Relaxed structures from a DFT study of N on O's site at the threading screw (c-type) dislocation in ZnO (P63mc)

They can include metastable forms and reference structures, such as a clean host or a free molecule. Learned potentials proposed many of the starting structures, and made any amorphous part.

The defect in the perfect supercell (NO335Zn336, charge +1, net moment 1.8 μB), relaxed in r2SCAN:
672
Lattice="17.7938 -19.6126 0 21.0291 19.6126 0 0 0 10.4225" pbc="T T T"
Zn 22.671 -14.936 0
Zn 1.616 -0.927 0.007
Zn 4.857 -0.935 -0.001
Zn 37.208 -0.928 0.005
Zn 3.242 1.866 0
Zn 21.03 15.881 -0.001
Zn 17.794 -17.714 0.053
O 16.177 -14.951 1.944
O 17.795 -17.763 2.019
O 19.425 -14.944 1.967
O 22.653 -14.941 1.976
O 11.324 -12.141 1.963
O 14.56 -12.147 1.96
O 17.797 -12.147 1.959
O 21.032 -12.143 1.968
O 24.266 -12.14 1.97
O 9.706 -9.339 1.963
O 12.944 -9.343 1.962
O 16.178 -9.345 1.964
O 19.411 -9.344 1.966
O 22.646 -9.341 1.966
O 25.882 -9.339 1.966
O 8.089 -6.536 1.965
O 11.325 -6.539 1.963
O 14.56 -6.54 1.963
O 17.794 -6.541 1.963
O 21.028 -6.54 1.964
O 24.263 -6.539 1.965
O 27.5 -6.537 1.965
O 30.736 -6.536 1.966
O 6.471 -3.734 1.97
O 9.707 -3.736 1.966
O 12.942 -3.737 1.963
O 16.177 -3.737 1.962
O 19.411 -3.737 1.962
O 22.646 -3.737 1.963
O 25.881 -3.736 1.964
O 29.118 -3.735 1.966
O 32.353 -3.734 1.969
O 1.62 -0.93 1.984
O 4.854 -0.932 1.977
O 8.089 -0.933 1.97
O 11.325 -0.933 1.965
O 14.559 -0.934 1.963
O 17.794 -0.934 1.962
O 21.029 -0.934 1.962
O 24.264 -0.934 1.963
O 27.5 -0.934 1.964
O 30.735 -0.933 1.967
O 33.971 -0.933 1.974
O 37.206 -0.931 1.982
O 3.237 1.868 1.979
O 6.472 1.87 1.973
O 9.707 1.869 1.968
O 12.942 1.869 1.965
O 16.177 1.869 1.963
O 19.412 1.869 1.962
O 22.647 1.869 1.962
O 25.882 1.869 1.963
O 29.117 1.869 1.965
O 32.353 1.869 1.968
O 35.59 1.865 1.971
O 8.091 4.672 1.97
O 11.325 4.672 1.966
O 14.56 4.672 1.964
O 17.794 4.672 1.963
O 21.029 4.672 1.963
O 24.264 4.672 1.963
O 27.499 4.671 1.963
O 30.734 4.671 1.964
O 33.97 4.67 1.965
O 9.707 7.473 1.967
O 12.942 7.474 1.965
O 16.177 7.475 1.964
O 19.412 7.475 1.964
O 22.647 7.475 1.964
O 25.882 7.474 1.963
O 29.117 7.473 1.963
O 11.324 10.275 1.966
O 14.56 10.277 1.966
O 17.795 10.277 1.966
O 21.03 10.278 1.966
O 24.264 10.277 1.965
O 27.5 10.276 1.964
O 16.178 13.079 1.968
O 19.413 13.081 1.969
O 22.647 13.081 1.969
O 25.882 13.079 1.967
O 17.795 15.881 1.972
O 21.03 15.884 1.977
O 24.265 15.882 1.973
Zn 14.553 -15.881 2.59
Zn 17.801 -15.876 2.591
Zn 21.042 -15.879 2.605
Zn 12.938 -13.073 2.593
Zn 16.179 -13.078 2.581
Zn 19.415 -13.074 2.592
Zn 22.652 -13.072 2.601
Zn 11.322 -10.271 2.591
Zn 14.559 -10.275 2.591
Zn 17.794 -10.277 2.593
Zn 21.03 -10.272 2.596
Zn 24.266 -10.27 2.595
Zn 27.502 -10.271 2.594
Zn 9.706 -7.47 2.591
Zn 12.942 -7.472 2.59
Zn 16.177 -7.473 2.59
Zn 19.411 -7.473 2.592
Zn 22.646 -7.471 2.592
Zn 25.882 -7.469 2.593
Zn 29.118 -7.47 2.593
Zn 4.854 -4.668 2.598
Zn 8.09 -4.669 2.594
Zn 11.325 -4.67 2.591
Zn 14.56 -4.671 2.59
Zn 17.794 -4.67 2.59
Zn 21.028 -4.67 2.59
Zn 24.264 -4.669 2.591
Zn 27.499 -4.668 2.592
Zn 30.735 -4.669 2.594
Zn 3.239 -1.868 2.607
Zn 6.474 -1.868 2.599
Zn 9.709 -1.868 2.594
Zn 12.943 -1.868 2.591
Zn 16.177 -1.868 2.59
Zn 19.411 -1.868 2.589
Zn 22.646 -1.868 2.59
Zn 25.881 -1.867 2.591
Zn 29.116 -1.867 2.593
Zn 32.35 -1.868 2.597
Zn 35.586 -1.868 2.605
Zn 1.631 0.929 2.628
Zn 4.859 0.934 2.606
Zn 8.093 0.933 2.598
Zn 11.327 0.934 2.593
Zn 14.561 0.934 2.591
Zn 17.795 0.934 2.589
Zn 21.029 0.934 2.589
Zn 24.263 0.934 2.59
Zn 27.498 0.934 2.591
Zn 30.732 0.934 2.594
Zn 33.966 0.934 2.6
Zn 37.195 0.928 2.625
Zn 6.48 3.735 2.602
Zn 9.712 3.736 2.596
Zn 12.944 3.737 2.592
Zn 16.178 3.737 2.59
Zn 19.412 3.737 2.59
Zn 22.646 3.737 2.589
Zn 25.88 3.737 2.59
Zn 29.114 3.737 2.592
Zn 32.347 3.736 2.594
Zn 8.093 6.54 2.597
Zn 11.327 6.54 2.594
Zn 14.561 6.539 2.592
Zn 17.795 6.539 2.591
Zn 21.029 6.539 2.59
Zn 24.263 6.539 2.59
Zn 27.498 6.54 2.591
Zn 30.732 6.54 2.591
Zn 12.943 9.342 2.593
Zn 16.178 9.342 2.592
Zn 19.412 9.342 2.592
Zn 22.647 9.342 2.592
Zn 25.881 9.342 2.591
Zn 29.116 9.342 2.591
Zn 14.56 12.143 2.594
Zn 17.795 12.144 2.595
Zn 21.03 12.143 2.595
Zn 24.265 12.143 2.595
Zn 27.499 12.143 2.593
Zn 16.177 14.945 2.597
Zn 19.412 14.945 2.6
Zn 22.648 14.945 2.601
Zn 21.03 17.747 2.611
O 14.554 -15.878 4.564
O 17.794 -15.868 4.566
O 21.034 -15.877 4.581
O 12.941 -13.074 4.57
O 16.177 -13.071 4.557
O 19.412 -13.072 4.569
O 22.647 -13.074 4.579
O 11.323 -10.272 4.569
O 14.559 -10.275 4.569
O 17.794 -10.278 4.572
O 21.029 -10.275 4.574
O 24.264 -10.272 4.574
O 27.5 -10.272 4.572
O 9.706 -7.47 4.57
O 12.942 -7.472 4.568
O 16.177 -7.474 4.569
O 19.411 -7.474 4.57
O 22.646 -7.473 4.571
O 25.882 -7.47 4.571
O 29.118 -7.469 4.571
O 4.852 -4.664 4.576
O 8.088 -4.667 4.572
O 11.324 -4.669 4.57
O 14.559 -4.671 4.568
O 17.794 -4.671 4.568
O 21.029 -4.671 4.569
O 24.264 -4.67 4.569
O 27.499 -4.669 4.571
O 30.736 -4.667 4.573
O 3.232 -1.86 4.586
O 6.47 -1.865 4.578
O 9.707 -1.867 4.572
O 12.942 -1.868 4.569
O 16.177 -1.868 4.568
O 19.412 -1.868 4.568
O 22.646 -1.868 4.568
O 25.881 -1.868 4.569
O 29.117 -1.867 4.571
O 32.354 -1.865 4.576
O 35.592 -1.861 4.584
O 1.617 0.943 4.605
O 4.853 0.938 4.584
O 8.089 0.935 4.576
O 11.325 0.935 4.572
O 14.56 0.935 4.569
O 17.794 0.935 4.568
O 21.029 0.934 4.568
O 24.264 0.934 4.568
O 27.499 0.934 4.569
O 30.734 0.935 4.572
O 33.971 0.937 4.578
O 37.208 0.942 4.602
O 6.473 3.737 4.58
O 9.708 3.737 4.574
O 12.942 3.737 4.571
O 16.177 3.737 4.569
O 19.412 3.737 4.568
O 22.646 3.737 4.568
O 25.881 3.737 4.569
O 29.116 3.736 4.57
O 32.35 3.736 4.571
O 8.089 6.539 4.575
O 11.325 6.54 4.572
O 14.56 6.54 4.57
O 17.795 6.54 4.569
O 21.029 6.54 4.569
O 24.264 6.54 4.569
O 27.499 6.539 4.569
O 30.734 6.539 4.569
O 12.942 9.342 4.571
O 16.177 9.343 4.571
O 19.412 9.343 4.571
O 22.647 9.343 4.571
O 25.882 9.342 4.57
O 29.117 9.341 4.569
O 14.56 12.145 4.572
O 17.795 12.146 4.573
O 21.03 12.146 4.574
O 24.264 12.146 4.573
O 27.499 12.145 4.571
O 16.179 14.948 4.576
O 19.413 14.949 4.579
O 22.647 14.949 4.579
O 21.03 17.753 4.589
Zn 17.794 -17.727 5.215
Zn 16.17 -14.938 5.18
Zn 19.414 -14.94 5.193
Zn 22.653 -14.94 5.205
Zn 11.32 -12.138 5.196
Zn 14.558 -12.14 5.195
Zn 17.793 -12.143 5.2
Zn 21.03 -12.139 5.203
Zn 24.268 -12.138 5.202
Zn 9.705 -9.337 5.196
Zn 12.94 -9.338 5.196
Zn 16.176 -9.339 5.196
Zn 19.411 -9.339 5.199
Zn 22.647 -9.337 5.2
Zn 25.884 -9.337 5.199
Zn 8.088 -6.536 5.198
Zn 11.324 -6.537 5.196
Zn 14.559 -6.537 5.196
Zn 17.794 -6.537 5.196
Zn 21.028 -6.537 5.197
Zn 24.264 -6.536 5.197
Zn 27.5 -6.536 5.198
Zn 30.735 -6.536 5.199
Zn 6.472 -3.735 5.202
Zn 9.708 -3.735 5.199
Zn 12.943 -3.735 5.196
Zn 16.177 -3.735 5.195
Zn 19.411 -3.735 5.195
Zn 22.646 -3.735 5.196
Zn 25.881 -3.735 5.197
Zn 29.116 -3.735 5.198
Zn 32.352 -3.735 5.202
Zn 1.618 -0.93 5.222
Zn 4.856 -0.933 5.209
Zn 8.091 -0.934 5.203
Zn 11.326 -0.934 5.198
Zn 14.56 -0.933 5.196
Zn 17.794 -0.933 5.195
Zn 21.029 -0.933 5.195
Zn 24.263 -0.933 5.195
Zn 27.498 -0.933 5.197
Zn 30.733 -0.934 5.2
Zn 33.968 -0.933 5.206
Zn 37.206 -0.931 5.22
Zn 3.242 1.871 5.221
Zn 6.476 1.868 5.207
Zn 9.71 1.868 5.201
Zn 12.944 1.869 5.197
Zn 16.178 1.869 5.196
Zn 19.412 1.869 5.195
Zn 22.646 1.869 5.195
Zn 25.88 1.869 5.196
Zn 29.114 1.869 5.197
Zn 32.348 1.868 5.201
Zn 35.582 1.871 5.213
Zn 8.094 4.672 5.203
Zn 11.328 4.671 5.199
Zn 14.561 4.672 5.197
Zn 17.795 4.672 5.196
Zn 21.029 4.672 5.195
Zn 24.263 4.672 5.195
Zn 27.496 4.672 5.196
Zn 30.73 4.672 5.197
Zn 33.964 4.672 5.195
Zn 9.709 7.474 5.2
Zn 12.944 7.474 5.198
Zn 16.178 7.474 5.197
Zn 19.412 7.474 5.197
Zn 22.646 7.474 5.196
Zn 25.881 7.474 5.196
Zn 29.115 7.474 5.196
Zn 11.325 10.276 5.199
Zn 14.56 10.276 5.198
Zn 17.795 10.276 5.199
Zn 21.03 10.276 5.199
Zn 24.264 10.276 5.198
Zn 27.499 10.276 5.197
Zn 16.177 13.078 5.201
Zn 19.412 13.078 5.202
Zn 22.647 13.078 5.202
Zn 25.882 13.078 5.2
Zn 17.794 15.88 5.207
Zn 21.03 15.88 5.208
Zn 24.265 15.88 5.208
O 16.158 -14.932 7.148
O 17.792 -17.698 7.202
O 19.414 -14.939 7.166
O 22.649 -14.94 7.184
O 11.32 -12.139 7.175
O 14.557 -12.14 7.175
O 17.794 -12.149 7.182
O 21.029 -12.143 7.183
O 24.266 -12.14 7.181
O 9.705 -9.337 7.175
O 12.941 -9.34 7.175
O 16.178 -9.343 7.176
O 19.411 -9.343 7.178
O 22.646 -9.341 7.179
O 25.883 -9.338 7.178
O 8.088 -6.535 7.177
O 11.324 -6.537 7.175
O 14.56 -6.539 7.174
O 17.794 -6.54 7.175
O 21.028 -6.54 7.176
O 24.264 -6.539 7.176
O 27.5 -6.537 7.177
O 30.736 -6.535 7.178
O 6.47 -3.732 7.181
O 9.706 -3.735 7.177
O 12.942 -3.736 7.175
O 16.177 -3.736 7.174
O 19.411 -3.737 7.174
O 22.646 -3.737 7.175
O 25.881 -3.736 7.175
O 29.118 -3.735 7.177
O 32.354 -3.733 7.18
O 1.613 -0.913 7.202
O 4.851 -0.929 7.188
O 8.088 -0.932 7.181
O 11.324 -0.933 7.177
O 14.559 -0.933 7.174
O 17.794 -0.934 7.173
O 21.029 -0.934 7.173
O 24.264 -0.934 7.174
O 27.499 -0.934 7.176
O 30.736 -0.933 7.178
O 33.972 -0.931 7.184
O 37.211 -0.915 7.199
O 3.232 1.873 7.2
O 6.47 1.87 7.186
O 9.706 1.869 7.18
O 12.942 1.869 7.176
O 16.177 1.869 7.174
O 19.412 1.869 7.173
O 22.647 1.869 7.173
O 25.881 1.869 7.174
O 29.117 1.869 7.176
O 32.352 1.869 7.18
O 35.59 1.871 7.192
O 8.09 4.672 7.182
O 11.325 4.672 7.178
O 14.56 4.672 7.176
O 17.794 4.672 7.174
O 21.029 4.672 7.174
O 24.264 4.672 7.174
O 27.498 4.672 7.175
O 30.731 4.672 7.176
O 33.963 4.672 7.174
O 9.707 7.474 7.179
O 12.942 7.474 7.177
O 16.177 7.475 7.176
O 19.412 7.475 7.175
O 22.646 7.475 7.175
O 25.881 7.475 7.175
O 29.115 7.474 7.175
O 11.324 10.275 7.177
O 14.56 10.277 7.177
O 17.795 10.278 7.177
O 21.029 10.278 7.177
O 24.264 10.278 7.177
O 27.498 10.277 7.176
O 16.178 13.081 7.179
O 19.413 13.082 7.181
O 22.647 13.082 7.181
O 25.881 13.082 7.179
O 17.797 15.887 7.186
O 21.03 15.887 7.187
O 24.262 15.888 7.187
Zn 14.55 -15.87 7.795
Zn 21.031 -15.868 7.808
Zn 17.776 -15.823 7.836
Zn 12.935 -13.071 7.799
Zn 16.169 -13.073 7.799
Zn 19.416 -13.076 7.809
Zn 22.653 -13.071 7.808
Zn 11.321 -10.269 7.801
Zn 14.557 -10.27 7.801
Zn 17.794 -10.274 7.802
Zn 21.03 -10.271 7.805
Zn 24.267 -10.27 7.806
Zn 27.502 -10.271 7.805
Zn 9.705 -7.469 7.802
Zn 12.941 -7.47 7.802
Zn 16.177 -7.471 7.802
Zn 19.411 -7.472 7.803
Zn 22.647 -7.47 7.804
Zn 25.883 -7.469 7.804
Zn 29.119 -7.469 7.804
Zn 4.852 -4.665 7.808
Zn 8.088 -4.668 7.805
Zn 11.324 -4.669 7.803
Zn 14.56 -4.67 7.801
Zn 17.794 -4.67 7.801
Zn 21.028 -4.67 7.801
Zn 24.264 -4.669 7.802
Zn 27.499 -4.668 7.803
Zn 30.735 -4.668 7.805
Zn 3.233 -1.859 7.816
Zn 6.472 -1.866 7.81
Zn 9.708 -1.868 7.805
Zn 12.943 -1.868 7.802
Zn 16.177 -1.868 7.801
Zn 19.411 -1.868 7.8
Zn 22.646 -1.868 7.801
Zn 25.881 -1.867 7.802
Zn 29.116 -1.867 7.804
Zn 32.352 -1.867 7.807
Zn 35.59 -1.861 7.814
Zn 4.856 0.936 7.816
Zn 8.092 0.934 7.809
Zn 11.326 0.934 7.804
Zn 14.56 0.934 7.802
Zn 17.794 0.935 7.801
Zn 21.029 0.935 7.8
Zn 24.263 0.934 7.801
Zn 27.497 0.934 7.802
Zn 30.731 0.934 7.805
Zn 33.967 0.935 7.809
Zn 37.214 0.95 7.824
Zn 1.607 0.952 7.827
Zn 6.476 3.737 7.81
Zn 9.711 3.737 7.806
Zn 12.944 3.737 7.803
Zn 16.178 3.737 7.802
Zn 19.412 3.737 7.801
Zn 22.646 3.737 7.801
Zn 25.879 3.737 7.801
Zn 29.112 3.736 7.802
Zn 32.344 3.737 7.802
Zn 8.093 6.54 7.807
Zn 11.327 6.54 7.805
Zn 14.561 6.54 7.803
Zn 17.795 6.539 7.802
Zn 21.029 6.539 7.802
Zn 24.263 6.54 7.802
Zn 27.497 6.54 7.802
Zn 30.73 6.54 7.802
Zn 12.944 9.342 7.804
Zn 16.178 9.342 7.804
Zn 19.412 9.342 7.803
Zn 22.647 9.342 7.803
Zn 25.881 9.342 7.803
Zn 29.115 9.343 7.802
Zn 14.561 12.144 7.805
Zn 17.795 12.144 7.806
Zn 21.03 12.144 7.807
Zn 24.264 12.144 7.806
Zn 27.498 12.145 7.804
Zn 16.179 14.947 7.808
Zn 19.413 14.946 7.811
Zn 22.647 14.947 7.812
Zn 21.03 17.748 7.821
O 14.529 -15.88 9.78
N 17.802 -15.877 9.791
O 21.06 -15.876 9.791
O 12.939 -13.075 9.779
O 16.173 -13.104 9.785
O 19.419 -13.103 9.793
O 22.65 -13.074 9.788
O 11.325 -10.272 9.78
O 14.563 -10.283 9.78
O 17.794 -10.293 9.782
O 21.025 -10.284 9.785
O 24.263 -10.273 9.785
O 27.499 -10.272 9.784
O 9.707 -7.47 9.781
O 12.944 -7.475 9.78
O 16.178 -7.479 9.78
O 19.41 -7.48 9.782
O 22.644 -7.476 9.782
O 25.881 -7.471 9.782
O 29.117 -7.47 9.783
O 4.85 -4.662 9.787
O 8.088 -4.667 9.784
O 11.325 -4.671 9.781
O 14.56 -4.673 9.78
O 17.794 -4.673 9.78
O 21.028 -4.673 9.78
O 24.263 -4.671 9.781
O 27.499 -4.669 9.782
O 30.736 -4.668 9.784
O 3.23 -1.855 9.796
O 6.47 -1.865 9.789
O 9.707 -1.867 9.784
O 12.942 -1.869 9.781
O 16.177 -1.869 9.779
O 19.411 -1.869 9.779
O 22.646 -1.869 9.779
O 25.881 -1.868 9.78
O 29.117 -1.867 9.782
O 32.353 -1.866 9.786
O 35.594 -1.856 9.794
O 4.852 0.936 9.795
O 8.089 0.934 9.787
O 11.325 0.934 9.783
O 14.56 0.934 9.78
O 17.794 0.934 9.779
O 21.029 0.934 9.779
O 24.264 0.934 9.779
O 27.498 0.934 9.781
O 30.734 0.934 9.783
O 33.97 0.934 9.789
O 1.601 0.953 9.811
O 37.222 0.95 9.808
O 6.48 3.735 9.789
O 9.71 3.736 9.785
O 12.943 3.737 9.782
O 16.177 3.737 9.78
O 19.412 3.737 9.779
O 22.646 3.737 9.779
O 25.88 3.736 9.78
O 29.113 3.735 9.781
O 32.344 3.734 9.782
O 8.089 6.538 9.786
O 11.325 6.539 9.783
O 14.56 6.54 9.782
O 17.795 6.54 9.781
O 21.029 6.54 9.78
O 24.264 6.54 9.78
O 27.499 6.539 9.78
O 30.734 6.538 9.781
O 12.942 9.342 9.783
O 16.177 9.343 9.782
O 19.412 9.343 9.782
O 22.647 9.343 9.782
O 25.882 9.343 9.781
O 29.117 9.342 9.781
O 14.561 12.146 9.784
O 17.796 12.147 9.785
O 21.03 12.147 9.785
O 24.264 12.146 9.784
O 27.499 12.145 9.783
O 16.18 14.95 9.787
O 19.413 14.951 9.79
O 22.646 14.951 9.79
O 21.03 17.755 9.8
Zn 16.153 -14.98 10.387
Zn 19.427 -14.985 10.406
Zn 17.796 -12.159 10.404
Zn 11.318 -12.137 10.408
Zn 14.555 -12.146 10.407
Zn 21.033 -12.146 10.415
Zn 24.27 -12.137 10.414
Zn 9.705 -9.337 10.408
Zn 12.944 -9.341 10.407
Zn 16.18 -9.344 10.408
Zn 19.407 -9.344 10.41
Zn 22.644 -9.341 10.411
Zn 25.883 -9.337 10.411
Zn 8.089 -6.536 10.409
Zn 11.326 -6.538 10.408
Zn 14.561 -6.539 10.407
Zn 17.794 -6.539 10.408
Zn 21.026 -6.539 10.408
Zn 24.262 -6.538 10.409
Zn 27.499 -6.536 10.409
Zn 30.735 -6.536 10.41
Zn 6.473 -3.735 10.414
Zn 9.708 -3.736 10.41
Zn 12.943 -3.736 10.407
Zn 16.177 -3.736 10.407
Zn 19.411 -3.736 10.407
Zn 22.645 -3.736 10.407
Zn 25.88 -3.736 10.408
Zn 29.116 -3.736 10.41
Zn 32.352 -3.735 10.413
Zn 8.092 -0.935 10.414
Zn 11.326 -0.934 10.409
Zn 14.56 -0.934 10.407
Zn 17.794 -0.933 10.406
Zn 21.028 -0.933 10.406
Zn 24.262 -0.934 10.407
Zn 27.497 -0.934 10.408
Zn 30.732 -0.935 10.411
Zn 33.967 -0.936 10.418
Zn 6.476 1.867 10.418
Zn 9.71 1.868 10.412
Zn 12.944 1.868 10.409
Zn 16.178 1.869 10.407
Zn 19.412 1.869 10.406
Zn 22.646 1.869 10.406
Zn 25.88 1.869 10.407
Zn 29.113 1.868 10.409
Zn 32.347 1.866 10.412
Zn 35.582 1.862 10.416
Zn 8.099 4.671 10.415
Zn 11.329 4.671 10.411
Zn 14.562 4.672 10.408
Zn 17.795 4.672 10.407
Zn 21.029 4.672 10.407
Zn 24.262 4.672 10.407
Zn 27.495 4.672 10.408
Zn 30.725 4.672 10.409
Zn 33.946 4.676 10.412
Zn 9.71 7.474 10.412
Zn 12.944 7.474 10.409
Zn 16.178 7.474 10.408
Zn 19.412 7.474 10.408
Zn 22.646 7.475 10.408
Zn 25.88 7.474 10.407
Zn 29.114 7.475 10.408
Zn 11.325 10.275 10.41
Zn 14.56 10.277 10.41
Zn 17.795 10.277 10.41
Zn 21.03 10.277 10.41
Zn 24.264 10.277 10.409
Zn 27.499 10.277 10.408
Zn 16.178 13.079 10.412
Zn 19.413 13.079 10.413
Zn 22.647 13.079 10.414
Zn 25.882 13.08 10.411
Zn 17.796 15.883 10.417
Zn 24.264 15.883 10.417
